Relaxed surfaces of Al11O15N (P1)

Miller indices refer to the conventional cell with roughly a = 5.6 Å, b = 5.7 Å, c = 8.0 Å, alpha = 89.8°, beta = 88.9°, gamma = 89.8°. A slab's termination, or an adsorbate's site, needn't be the most stable one. Unless it was free, the lattice is the bulk crystal's, which may come from another functional.

A (2-10) slab (55 Al, 5 N and 75 O atoms), relaxed in r2SCAN with the first 54 atoms held:
135
Lattice="7.8717 0 0 -0.1428 12.6082 0 0 0 25.9655" pbc="T T F"
Al 5.875 4.437 10.745
O 7.691 10.833 10.681
Al 4.957 1.295 10.78
O -0.049 4.436 10.842
O 3.92 4.49 10.786
Al 6.775 7.635 10.83
Al 5.798 10.711 10.808
O 3.907 10.763 10.901
Al 0.096 2.574 11.321
O 1.998 8.905 11.319
O 1.897 2.507 11.516
O 5.964 2.662 11.466
Al 3.842 8.782 11.487
N 5.749 8.974 11.461
O 0.071 0.723 11.953
Al 2.005 0.685 12.049
O 3.983 6.989 11.964
Al 0.959 10.166 11.961
O 3.924 0.626 12.11
Al 2.894 3.814 12.127
O 7.712 6.918 12.144
O 5.964 4.981 12.616
Al 0.09 5.164 12.605
O 5.763 11.327 12.63
O 1.946 11.471 12.582
O 1.886 5.083 12.777
Al 3.754 11.384 12.762
O 7.818 3.284 13.177
Al 5.86 9.497 13.242
Al 6.903 0.086 13.326
Al 5.926 3.162 13.305
Al 4.942 6.355 13.277
O -0.064 9.495 13.339
O 3.905 9.55 13.282
O 4.035 3.214 13.398
O 2.126 1.356 13.816
Al 0.081 7.633 13.818
Al 3.97 1.233 13.984
N 5.876 1.425 13.958
O 1.882 7.567 14.012
O 5.949 7.722 13.963
O 0.056 5.783 14.45
Al 1.086 2.617 14.458
Al 1.99 5.744 14.546
O 3.968 12.049 14.46
O 3.909 5.686 14.606
Al 2.879 8.874 14.623
O 7.697 11.978 14.641
O 5.891 3.779 15.126
O 2.073 3.923 15.079
O 5.949 10.041 15.112
Al 0.075 10.224 15.102
Al 3.882 3.836 15.259
O 1.871 10.142 15.273
O 4.204 8.838 6.856
O 3.755 3.063 7.127
O 0.307 2.455 7.202
O 7.537 9.288 7.155
O 2.327 1.119 7.323
Al 2.003 2.935 7.261
Al 5.787 9.03 7.417
O 6.153 7.286 7.518
O 5.798 1.132 7.591
Al 4.011 1.294 7.841
Al 0.076 7.531 7.757
O 1.816 7.632 7.795
Al 3.544 7.563 7.816
Al 6.721 2.563 8.182
O -0.048 5.751 8.229
Al 0.954 0.893 8.298
O 4.066 5.846 8.35
O 3.951 12.1 8.349
Al 5.979 5.746 8.392
Al 5.738 12.108 8.38
O 7.633 12.062 8.352
O 2.05 3.905 8.745
Al 0.022 10.167 8.716
Al 3.929 3.853 8.829
O 5.936 10.323 8.779
N 5.827 3.957 8.858
O 1.778 10.077 8.97
O 4.047 2.009 9.486
Al 0.995 5.113 9.477
O -0.034 8.291 9.506
Al 2.858 11.325 9.517
O 7.772 1.756 9.583
O 3.7 8.084 9.603
Al 1.829 8.216 9.669
O 1.817 0.078 9.984
O 1.96 6.383 10.125
O 5.822 6.251 10.166
O 5.852 12.541 10.197
Al 3.763 6.32 10.321
Al 7.713 12.587 10.322
O 0.033 1.897 15.682
O 4.029 1.987 15.712
O -0.073 8.328 15.67
Al 6.037 1.936 15.789
Al 6.875 5.152 15.771
Al 5.935 8.222 15.803
O 4.048 8.275 15.816
Al 4.929 11.422 15.762
O 2.08 6.38 16.327
O 6.076 0.121 16.448
Al 0.257 0.212 16.408
N 5.864 6.491 16.415
Al 3.927 6.299 16.57
O 1.893 12.561 16.634
O 4.125 4.534 16.941
Al 1.005 7.586 17.049
O 0.027 10.844 17.005
O 3.98 10.638 17.057
Al 3.048 1.332 17.155
O 7.429 4.344 17.229
Al 1.945 10.788 17.205
O 2.01 8.911 17.539
O 5.824 2.41 17.647
Al 3.785 8.85 17.559
O 2.131 2.627 17.681
O 5.948 8.868 17.749
Al 5.512 4.088 17.902
O 7.798 0.946 18.149
Al 5.928 6.986 18.202
O 4.106 7.233 18.206
Al 6.686 10.419 18.231
O 4.16 0.657 18.331
Al 6.013 0.655 18.278
Al 0.555 2.623 18.258
O -0.004 6.898 18.378
Al 7.726 5.16 18.839
Al 3.957 11.598 18.854
O 2.385 10.981 18.957
O 5.94 5.364 19.072
N 5.754 11.568 19.149
O 0.361 3.73 19.586

A (010) slab (22 Al, 2 N and 30 O atoms), relaxed in r2SCAN with the first 27 atoms held:
54
Lattice="5.5802 0 0 -0.1587 7.8701 0 0 0 23.8608" pbc="T T F"
O 0.066 1.991 9.711
N 2.846 2.136 9.706
O 2.674 5.883 9.832
O 0.098 6.06 9.827
Al 2.916 4.044 9.867
Al -0.142 7.856 9.855
O 1.407 0.04 11.229
O 4.413 0.203 11.242
Al 2.899 1.11 11.186
Al 0.042 2.999 11.24
O 1.509 4.061 11.246
Al 1.39 5.978 11.221
O 4.145 3.928 11.259
Al 2.918 4.117 12.611
O 2.681 5.921 12.613
O 0.1 6.056 12.602
Al -0.126 7.848 12.606
O 2.865 2.106 12.721
O 0.084 1.977 12.765
O 1.38 0.148 14.033
O 4.358 0.091 14.044
O 1.533 3.936 13.997
O 4.204 3.992 14.02
Al 0.105 5.048 14.028
Al 1.511 2.044 14.086
Al 4.231 2.037 14.086
Al 2.688 6.908 14.059
O 2.763 5.866 6.94
O -0.03 6.151 6.911
O 2.852 2.402 7.057
O 0.045 1.738 7.15
Al 2.807 4.183 7.188
Al -0.073 7.823 7.199
Al 1.487 2.066 8.348
Al 4.201 2.064 8.336
Al 0.04 5.136 8.31
O 1.444 0.117 8.421
O 4.307 0.07 8.45
O 1.419 3.99 8.37
O 4.198 4.041 8.41
Al 2.703 6.853 8.354
O 0.118 1.97 15.376
N 2.851 2.131 15.409
O 2.808 5.859 15.475
O 0.069 6.052 15.474
Al 0.022 0.009 15.629
Al 3.042 3.999 15.693
Al 2.976 0.836 16.619
Al 0.123 3.236 16.614
Al 1.441 5.96 16.56
O 1.513 4.219 16.937
O 1.402 7.71 16.89
O 4.482 0.214 16.977
O 4.246 3.916 16.991

A (121) slab (55 Al, 5 N and 75 O atoms), relaxed in r2SCAN with the first 48 atoms held:
135
Lattice="9.5568 0 0 3.2264 10.7612 0 0 0 25.371" pbc="T T F"
Al 8.705 7.567 10.546
Al 3.227 4.886 10.552
Al 7.798 4.953 10.607
Al 10.289 2.723 10.847
Al 11.961 8.06 10.817
N 9.409 5.91 11.008
O 7.738 0.572 11.123
O 10.236 8.619 11.144
O 3.031 0.444 11.183
O 3.72 3.224 11.158
O 8.582 3.235 11.169
O 4.571 5.937 11.167
O 5.507 8.718 11.15
Al 7.077 9.57 11.779
O 8.712 10.422 12.241
O 6.385 2.442 12.287
O 2.394 5.115 12.307
O 3.255 7.826 12.335
O 7.939 7.941 12.265
O 3.945 10.552 12.307
O 7.196 5.141 12.358
O 1.55 2.446 12.467
Al 8.566 0.315 12.638
Al 10.224 5.666 12.596
Al 3.225 3.46 12.905
Al 7.737 3.481 12.923
Al 3.905 6.152 12.936
Al 2.313 0.719 12.956
Al 9.618 8.799 12.962
Al 4.632 8.867 13.017
Al 5.569 1.212 13.227
Al 7.123 6.636 13.256
N 6.243 9.823 13.418
O 4.572 4.486 13.532
O 3.844 1.77 13.553
O 8.671 1.87 13.56
O 9.422 4.357 13.592
O 5.416 7.148 13.579
O 10.112 7.138 13.567
O 10.962 9.85 13.576
Al 10.242 2.722 14.188
O 6.42 0.978 14.745
O 1.547 1.093 14.674
O 2.32 3.574 14.651
O 7.11 3.704 14.716
O 3.22 6.355 14.696
O 8.786 9.028 14.716
O 4.03 9.055 14.768
Al 3.894 1.546 7.068
O 3.616 10.605 7.315
O 5.365 2.474 7.439
O 6.848 4.777 7.351
O 4.718 0.036 7.496
O 7.346 7.92 7.455
O 2.516 8.037 7.508
O 9.96 2.882 7.565
O 1.728 5.389 7.702
Al 8.299 3.495 7.912
Al 0.973 1.224 8.147
Al 1.983 3.688 8.128
Al 7.579 6.33 8.076
Al 10.57 8.609 8.116
Al 6.203 0.99 8.211
Al 3.141 6.412 8.195
Al 3.957 9.105 8.171
Al 5.561 4.019 8.341
N 2.772 2.014 8.406
Al 7.175 9.395 8.359
O 7.634 2.016 8.591
O 4.637 7.348 8.585
O 3.945 4.727 8.677
O 8.747 4.985 8.73
O 10.144 10.155 8.692
O 9.579 7.373 8.805
O 5.531 9.864 8.834
Al 10.281 5.72 9.374
O 7.073 6.604 9.845
O 3.211 9.267 9.847
O 0.764 1.214 9.942
O 5.487 1.217 9.914
O 6.478 3.881 9.865
O 1.547 4.032 9.883
O 2.361 6.52 9.879
O 7.996 9.267 10.034
Al 3.727 1.757 10.155
Al 5.386 7.17 10.23
Al 4.63 10.305 10.506
Al 7.044 2.233 10.585
Al 9.58 10.307 10.552
O 7.965 6.384 14.836
Al 5.425 4.238 15.039
Al 7.083 9.615 15.016
Al 8.704 4.634 15.347
Al 10.318 10.064 15.349
Al 3.123 1.974 15.434
Al 4.486 7.435 15.426
Al 9.613 7.362 15.357
Al 7.785 1.98 15.504
Al 2.452 5.1 15.72
N 9.372 2.966 15.841
Al 4.032 10.525 15.787
O 3.751 0.347 15.922
O 4.587 2.979 15.917
O 5.5 5.809 15.946
O 8.622 0.223 15.964
O 10.258 5.614 15.96
O 6.275 8.284 15.968
O 10.931 8.378 16.004
Al 7.087 6.731 16.619
O 9.531 10.52 16.921
O 7.918 5.157 16.978
O 2.223 2.118 17.08
O 8.713 7.546 17.09
O 3.779 7.496 17.17
O 7.211 2.164 17.256
O 3.347 4.768 17.279
O 4.957 10.207 17.323
Al 10.027 2.479 17.543
Al 11.6 7.949 17.644
Al 3.311 0.54 17.694
Al 4.31 3.171 17.701
Al 4.778 5.827 17.726
Al 7.849 0.382 17.765
Al 9.634 5.615 17.781
Al 5.851 8.738 17.777
Al 9.024 9.189 17.903
Al 7.425 3.739 17.988
N 6.065 7.013 18.246
O 5.685 4.229 18.252
O 7.308 9.666 18.28
O 9.304 1.128 18.379
O 10.89 6.566 18.415
O 9.283 3.942 18.477
O 10.84 9.349 18.526
O 4.227 1.712 18.583
